Relaxed structures: P-6m2 MoP(10-11) on Im-3m W(110)

4 cells of MoP(10-11) on 8 of W(110), with [11-2-3] along [1-10]; the film is strained by +4.7% and −1.4% in the plane and −0.6% along its normal. The learned potential PET-MAD placed the film on the substrate, for up to three pairs of terminations. DFT then relaxed up to 6 Å on each side of the interface, with the rest of the substrate held and the rest of the film rigid, and the same atoms of each slab alone.

The interface (24 Mo, 24 P and 48 W atoms), relaxed in r2SCAN+rVV10:
96
Lattice="-3.6475 2.5792 0 -7.295 -10.3168 0 0 0 38.4" pbc="T T F"
W -9.118 -9.024 7.192
W -6.382 -9.024 7.192
W -7.294 -6.445 7.192
W -4.559 -6.445 7.192
W -5.47 -3.866 7.192
W -2.735 -3.866 7.192
W -3.647 -1.287 7.192
W -0.911 -1.287 7.192
W -7.294 -10.315 9.343
W -8.206 -7.736 9.343
W -5.47 -7.736 9.343
W -6.382 -5.157 9.343
W -3.646 -5.157 9.343
W -4.558 -2.578 9.343
W -1.822 -2.578 9.343
W -2.734 0.001 9.343
W -6.383 -9.027 11.571
W -7.295 -6.448 11.571
W -4.559 -6.448 11.571
W -5.471 -3.869 11.571
W -2.736 -3.869 11.571
W -3.647 -1.29 11.571
W -0.912 -1.29 11.571
W -1.824 1.29 11.571
W -8.204 -7.733 13.791
W -9.108 -5.151 13.797
W -6.369 -5.151 13.824
W -7.287 -2.577 13.824
W -4.562 -2.577 13.823
W -1.836 -2.583 13.829
W -2.749 -0.001 13.796
W -0.009 0.001 13.79
W -9.133 -9.008 15.984
W -10.027 -6.452 15.98
W -7.274 -6.441 16.024
W -0.936 -1.288 16.034
W -8.191 -3.875 16.073
W -5.452 -3.877 16.087
W -2.742 -3.862 16.085
W -3.656 -1.273 16.063
W -8.205 -7.741 18.169
W -9.164 -5.26 18.227
W -0.035 0.002 18.176
W -2.697 0.097 18.215
W -7.286 -2.637 18.304
W -4.513 -2.523 18.268
W -6.356 -5.165 18.361
W -1.847 -2.568 18.407
P -7.066 -8.32 20.42
P -0.89 -1.235 20.398
Mo -9.592 -7.964 20.457
Mo -4.944 -6.903 20.523
Mo -4.233 -3.872 20.546
Mo -3.359 -0.831 20.527
P -5.569 -1.846 20.564
P -6.358 -5.034 20.832
Mo -7.402 -6.583 22.49
Mo -1.978 -2.705 22.521
Mo -1.022 0.507 22.452
Mo -6.5 -3.289 22.551
P -9.576 -7.765 22.855
P -5.037 -7.117 22.929
P -3.219 -0.643 22.894
P -4.148 -3.837 22.96
Mo -6.102 -8.598 24.581
Mo -5.193 -5.348 24.611
Mo -4.279 -2.098 24.622
Mo -3.361 1.096 24.585
P -7.379 -6.541 24.939
P -1.92 -2.647 24.941
P -1.002 0.562 24.915
P -6.474 -3.298 24.974
Mo -8.411 -8.01 26.67
Mo -7.499 -4.786 26.67
Mo -2.939 -4.141 26.67
Mo -2.027 -0.917 26.67
P -6.054 -8.553 27.036
P -5.142 -5.329 27.036
P -4.23 -2.105 27.036
P -3.318 1.119 27.036
Mo -10.736 -7.449 28.742
Mo -6.176 -6.805 28.742
Mo -5.264 -3.581 28.742
Mo -4.353 -0.356 28.742
P -8.398 -7.987 29.118
P -7.486 -4.763 29.118
P -2.926 -4.118 29.118
P -2.014 -0.894 29.118
Mo -8.534 -6.231 30.723
Mo -3.974 -5.587 30.723
Mo -3.062 -2.363 30.723
Mo -2.151 0.861 30.723
P -7.054 -9.972 31.224
P -6.142 -6.748 31.224
P -5.23 -3.524 31.224
P -4.318 -0.3 31.224

The strained slab of P-6m2 MoP(10-11) alone (24 Mo and 24 P atoms), relaxed in r2SCAN+rVV10:
48
Lattice="-3.6475 2.5792 0 -7.295 -10.3168 0 0 0 24" pbc="T T F"
P -7.186 -8.299 6.733
Mo -9.602 -7.769 6.66
Mo -5.043 -7.124 6.66
P -6.274 -5.075 6.733
Mo -4.131 -3.9 6.66
P -5.362 -1.851 6.733
Mo -3.219 -0.676 6.66
P -4.45 1.373 6.733
Mo -7.422 -6.551 8.606
Mo -6.51 -3.327 8.606
Mo -1.95 -2.682 8.606
Mo -1.038 0.542 8.606
P -9.609 -7.729 8.971
P -5.05 -7.084 8.971
P -4.138 -3.86 8.971
P -3.226 -0.636 8.971
Mo -6.109 -8.566 10.68
Mo -5.198 -5.342 10.68
Mo -4.286 -2.118 10.68
Mo -3.374 1.105 10.68
P -7.393 -6.519 11.026
P -6.481 -3.295 11.026
P -1.922 -2.651 11.026
P -1.01 0.574 11.026
Mo -8.428 -8.001 12.752
Mo -7.516 -4.777 12.752
Mo -2.956 -4.132 12.752
Mo -2.044 -0.908 12.752
P -6.071 -8.543 13.118
P -5.159 -5.319 13.118
P -4.247 -2.095 13.118
P -3.335 1.129 13.118
Mo -7.105 -10.019 14.824
Mo -6.193 -6.795 14.824
Mo -5.281 -3.571 14.824
Mo -4.369 -0.347 14.824
P -8.414 -7.978 15.2
P -7.502 -4.754 15.2
P -2.943 -4.109 15.2
P -2.031 -0.885 15.2
Mo -8.55 -6.222 16.805
Mo -3.991 -5.577 16.805
Mo -3.079 -2.353 16.805
Mo -2.167 0.871 16.805
P -7.071 -9.962 17.306
P -6.159 -6.738 17.306
P -5.247 -3.514 17.306
P -4.335 -0.29 17.306
